Relaxed structures from a DFT study of CH2 adsorbed on bare CoSi2(111), ending in a Si-Co-Si trilayer

They can include metastable forms and reference structures, such as a clean host or a free molecule. Learned potentials proposed many of the starting structures, and made any amorphous part.

A slab (CCo27H2Si54), relaxed in r2SCAN+rVV10 with the first 27 atoms held:
84
Lattice="11.2586 0 0 -5.6293 9.7502 0 0 0 25" pbc="T T F"
Si 0 0 5
Si 3.753 0 5
Si 7.506 0 5
Si -1.876 3.25 5
Si 1.876 3.25 5
Si 5.629 3.25 5
Si -3.753 6.5 5
Si 0 6.5 5
Si 3.753 6.5 5
Co 0 2.167 5.766
Co 3.753 2.167 5.766
Co 7.506 2.167 5.766
Co -1.876 5.417 5.766
Co 1.876 5.417 5.766
Co 5.629 5.417 5.766
Co -3.753 8.667 5.766
Co 0 8.667 5.766
Co 3.753 8.667 5.766
Si 1.876 1.083 6.532
Si 5.629 1.083 6.532
Si 9.382 1.083 6.532
Si 0 4.333 6.532
Si 3.753 4.333 6.532
Si 7.506 4.333 6.532
Si -1.876 7.583 6.532
Si 1.876 7.583 6.532
Si 5.629 7.583 6.532
Si -0.004 2.165 8.037
Si 3.753 2.167 8.032
Si 7.508 2.165 8.03
Si -1.871 5.412 8.033
Si 1.87 5.416 8.039
Si 5.625 5.413 8.029
Si -3.736 8.664 8.046
Si 0.011 8.655 8.043
Si 3.768 8.658 8.046
Co 1.877 1.094 8.837
Co 5.633 1.075 8.822
Co 9.382 1.082 8.841
Co 3.743 4.336 8.839
Co 7.509 4.338 8.829
Co -0.008 4.331 8.851
Co -1.856 7.562 8.896
Co 1.888 7.575 8.857
Co 5.655 7.57 8.859
Si 3.753 0.019 9.618
Si 5.614 3.24 9.594
Si 9.38 3.247 9.642
Si 1.866 3.261 9.646
Si -5.623 9.748 9.625
Si 1.877 9.746 9.636
Si -3.732 6.49 9.666
Si 0.016 6.485 9.659
Si 3.77 6.496 9.657
Si 7.476 4.303 11.049
Si 1.879 1.104 11.123
Si 5.624 1.083 11.098
Si 9.386 1.083 11.125
Si -0.034 4.322 11.139
Si 3.742 4.331 11.122
Si 1.9 7.562 11.148
Si 5.694 7.546 11.162
Si -1.864 7.619 11.191
Co 3.756 0.017 11.919
Co 5.605 3.239 11.88
Co 1.91 9.741 11.94
Co 5.613 9.741 11.913
Co 9.328 3.22 11.959
Co 1.85 3.267 11.95
Co -3.661 6.49 12.022
Co 0.018 6.523 11.966
Co 3.809 6.502 11.96
Si -0.011 2.139 12.544
Si 7.421 2.12 12.563
Si 3.737 2.179 12.59
Si 1.937 5.44 12.555
Si 5.658 5.372 12.613
Si 3.765 8.656 12.602
Si -3.776 8.756 12.557
Si 0.033 8.778 12.562
C -1.833 6.455 12.961
H -1.016 5.656 13.076
Si 8.336 4.799 13.283
H -1.801 7.148 13.802

A slab (CCo27H2Si54), relaxed in rev-vdW-DF2 with the first 27 atoms held:
84
Lattice="11.3464 0 0 -5.6732 9.8263 0 0 0 25.195" pbc="T T F"
Si 0 0 5.039
Si 3.782 0 5.039
Si 7.564 0 5.039
Si -1.891 3.275 5.039
Si 1.891 3.275 5.039
Si 5.673 3.275 5.039
Si -3.782 6.551 5.039
Si 0 6.551 5.039
Si 3.782 6.551 5.039
Co 0 2.184 5.811
Co 3.782 2.184 5.811
Co 7.565 2.184 5.811
Co -1.891 5.459 5.811
Co 1.891 5.459 5.811
Co 5.673 5.459 5.811
Co -3.782 8.735 5.811
Co 0 8.735 5.811
Co 3.782 8.735 5.811
Si 1.891 1.091 6.583
Si 5.673 1.091 6.583
Si 9.455 1.091 6.583
Si 0 4.367 6.583
Si 3.782 4.367 6.583
Si 7.564 4.367 6.583
Si -1.891 7.642 6.583
Si 1.891 7.642 6.583
Si 5.673 7.642 6.583
Si -0.007 2.187 8.109
Si 3.801 2.172 8.096
Si 7.559 2.182 8.097
Si 5.678 5.445 8.104
Si -1.893 5.46 8.098
Si 1.885 5.464 8.109
Si -3.767 8.737 8.104
Si -0.001 8.74 8.097
Si 3.775 8.738 8.104
Co 1.908 1.099 8.902
Co 5.682 1.086 8.914
Co 9.442 1.087 8.934
Co 3.784 4.347 8.902
Co -0.009 4.372 8.919
Co 7.569 4.361 8.917
Co -1.884 7.641 8.917
Co 5.675 7.642 8.913
Co 1.888 7.656 8.934
Si 0.012 0.006 9.649
Si 3.783 6.538 9.649
Si 3.793 0 9.728
Si 1.886 3.278 9.712
Si 5.678 3.266 9.728
Si 9.456 3.273 9.739
Si -3.766 6.542 9.709
Si 0.002 6.551 9.739
Si 7.555 0.005 9.771
Si 1.904 1.097 11.212
Si 5.682 1.086 11.226
Si -0.009 4.372 11.233
Si 3.785 4.354 11.213
Si 7.566 4.365 11.226
Si -1.888 7.641 11.226
Si 5.722 7.615 11.222
Si 9.425 1.073 11.252
Si 1.893 7.678 11.251
Co 3.789 6.554 11.935
Co 5.673 9.817 11.936
Co 3.783 0.017 12.046
Co 1.893 3.274 12.024
Co 5.659 3.265 12.046
Co -3.765 6.541 12.029
Co 9.452 3.261 12.06
Co 0.011 6.56 12.06
Co 7.508 0.032 12.178
Si 0.013 2.185 12.672
Si 3.758 2.198 12.733
Si 7.547 2.247 12.732
Si 1.896 5.447 12.672
Si -1.879 5.452 12.745
Si 5.671 5.453 12.685
Si -3.778 8.739 12.685
Si -0.064 8.717 12.732
Si 3.845 8.698 12.706
C 2.71 9.353 13.995
H 8.746 0.365 14.602
H 2.166 8.618 14.6

A slab (CCo27H2Si54), relaxed in vdW-DF2 with the first 27 atoms held:
84
Lattice="11.6053 0 0 -5.8027 10.0505 0 0 0 25.77" pbc="T T F"
Si 0 0 5.154
Si 3.869 0 5.154
Si 7.737 0 5.154
Si -1.934 3.35 5.154
Si 1.934 3.35 5.154
Si 5.802 3.35 5.154
Si -3.869 6.7 5.154
Si 0 6.7 5.154
Si 3.869 6.7 5.154
Co 0 2.234 5.944
Co 3.869 2.234 5.944
Co 7.737 2.234 5.944
Co -1.934 5.584 5.944
Co 1.934 5.584 5.944
Co 5.802 5.584 5.944
Co -3.869 8.934 5.944
Co 0 8.934 5.944
Co 3.869 8.934 5.944
Si 1.934 1.116 6.733
Si 5.802 1.116 6.733
Si 9.671 1.116 6.733
Si 0 4.466 6.733
Si 3.869 4.466 6.733
Si 7.737 4.466 6.733
Si -1.934 7.817 6.733
Si 1.934 7.817 6.733
Si 5.802 7.817 6.733
Si -0.008 2.233 8.291
Si 3.894 2.218 8.272
Si 7.731 2.231 8.274
Si -1.936 5.584 8.278
Si 1.93 5.591 8.291
Si 5.806 5.562 8.284
Si -3.849 8.941 8.284
Si -0.001 8.941 8.274
Si 3.867 8.934 8.286
Co 1.956 1.13 9.108
Co 5.816 1.109 9.122
Co 9.654 1.109 9.149
Co 3.868 4.439 9.108
Co -0.008 4.471 9.129
Co 7.741 4.457 9.127
Co -1.924 7.817 9.127
Co 1.932 7.836 9.149
Co 5.811 7.812 9.116
Si 0.018 0.005 9.858
Si -3.847 6.688 9.94
Si 3.872 6.682 9.858
Si 3.881 0.002 9.967
Si 7.727 0.006 10.029
Si -1.933 3.348 9.977
Si 5.806 3.338 9.967
Si 1.93 3.353 9.956
Si 0.002 6.699 9.977
Si 1.947 1.121 11.478
Si 5.817 1.108 11.49
Si 9.633 1.091 11.527
Si -0.007 4.471 11.503
Si 3.871 4.453 11.479
Si 7.74 4.459 11.494
Si -1.925 7.817 11.494
Si 5.878 7.774 11.485
Si 1.938 7.862 11.526
Co 3.882 6.711 12.187
Co 5.8 10.033 12.189
Co 3.87 0.023 12.331
Co 1.939 3.347 12.316
Co 5.784 3.337 12.331
Co 9.671 3.328 12.345
Co -3.835 6.681 12.305
Co 0.019 6.711 12.345
Co 7.669 0.039 12.495
Si 0.018 2.235 12.986
Si 1.941 5.567 12.986
Si 5.802 5.579 12.995
Si -3.865 8.937 12.995
Si 3.94 8.893 13
Si 3.838 2.251 13.06
Si 7.718 2.316 13.059
Si -1.909 5.569 13.067
Si -0.082 8.908 13.06
C 2.845 9.524 14.331
H 8.992 0.315 14.926
H 2.289 8.803 14.924

A slab (CCo27H2Si54), relaxed in RPBE with the first 27 atoms held:
84
Lattice="11.4353 0 0 -5.7177 9.9033 0 0 0 25.3925" pbc="T T F"
Si 0 0 5.079
Si 3.812 0 5.079
Si 7.624 0 5.079
Si -1.905 3.301 5.079
Si 1.905 3.301 5.079
Si 5.717 3.301 5.079
Si -3.812 6.602 5.079
Si 0 6.602 5.079
Si 3.812 6.602 5.079
Co 0 2.201 5.856
Co 3.812 2.201 5.856
Co 7.624 2.201 5.856
Co -1.906 5.502 5.856
Co 1.905 5.502 5.856
Co 5.717 5.502 5.856
Co -3.812 8.803 5.856
Co 0 8.803 5.856
Co 3.812 8.803 5.856
Si 1.905 1.1 6.635
Si 5.717 1.1 6.635
Si 9.529 1.1 6.635
Si 0 4.401 6.635
Si 3.812 4.401 6.635
Si 7.624 4.401 6.635
Si -1.906 7.702 6.635
Si 1.905 7.702 6.635
Si 5.717 7.702 6.635
Si -0.009 2.202 8.173
Si 3.833 2.188 8.161
Si 7.619 2.199 8.16
Si -1.909 5.503 8.16
Si 1.9 5.509 8.173
Si 5.724 5.489 8.167
Si -3.797 8.804 8.167
Si -0.001 8.808 8.16
Si 3.805 8.806 8.166
Co 1.923 1.106 8.97
Co 5.73 1.093 8.986
Co 9.514 1.093 9.006
Co -0.01 4.407 8.985
Co 3.815 4.383 8.97
Co 7.628 4.395 8.985
Co -1.899 7.701 8.985
Co 1.904 7.719 9.006
Co 5.72 7.701 8.983
Si 0.012 0.006 9.717
Si 3.813 6.588 9.717
Si 3.824 -0.001 9.796
Si 1.902 3.303 9.773
Si 5.724 3.291 9.796
Si 9.53 3.298 9.805
Si -3.796 6.593 9.778
Si 0.002 6.603 9.805
Si 7.615 0.005 9.853
Si 1.92 1.104 11.296
Si 5.73 1.093 11.315
Si 9.496 1.081 11.339
Si -0.009 4.407 11.315
Si 3.816 4.388 11.298
Si 7.626 4.4 11.312
Si -1.902 7.7 11.312
Si 1.906 7.739 11.338
Si 5.765 7.676 11.312
Co 3.817 6.607 12.022
Co 5.716 9.895 12.023
Co 3.813 0.017 12.133
Co 1.909 3.299 12.101
Co 5.704 3.291 12.133
Co 9.527 3.287 12.146
Co -3.796 6.593 12.116
Co 0.011 6.611 12.146
Co 7.571 0.03 12.293
Si 0.015 2.204 12.731
Si 1.91 5.487 12.731
Si 3.788 2.215 12.797
Si 7.608 2.263 12.801
Si -1.894 5.495 12.81
Si 5.715 5.495 12.751
Si -3.807 8.809 12.751
Si -0.064 8.785 12.802
Si 3.869 8.77 12.786
C 2.761 9.409 14.117
H 8.843 0.342 14.722
H 2.22 8.673 14.72
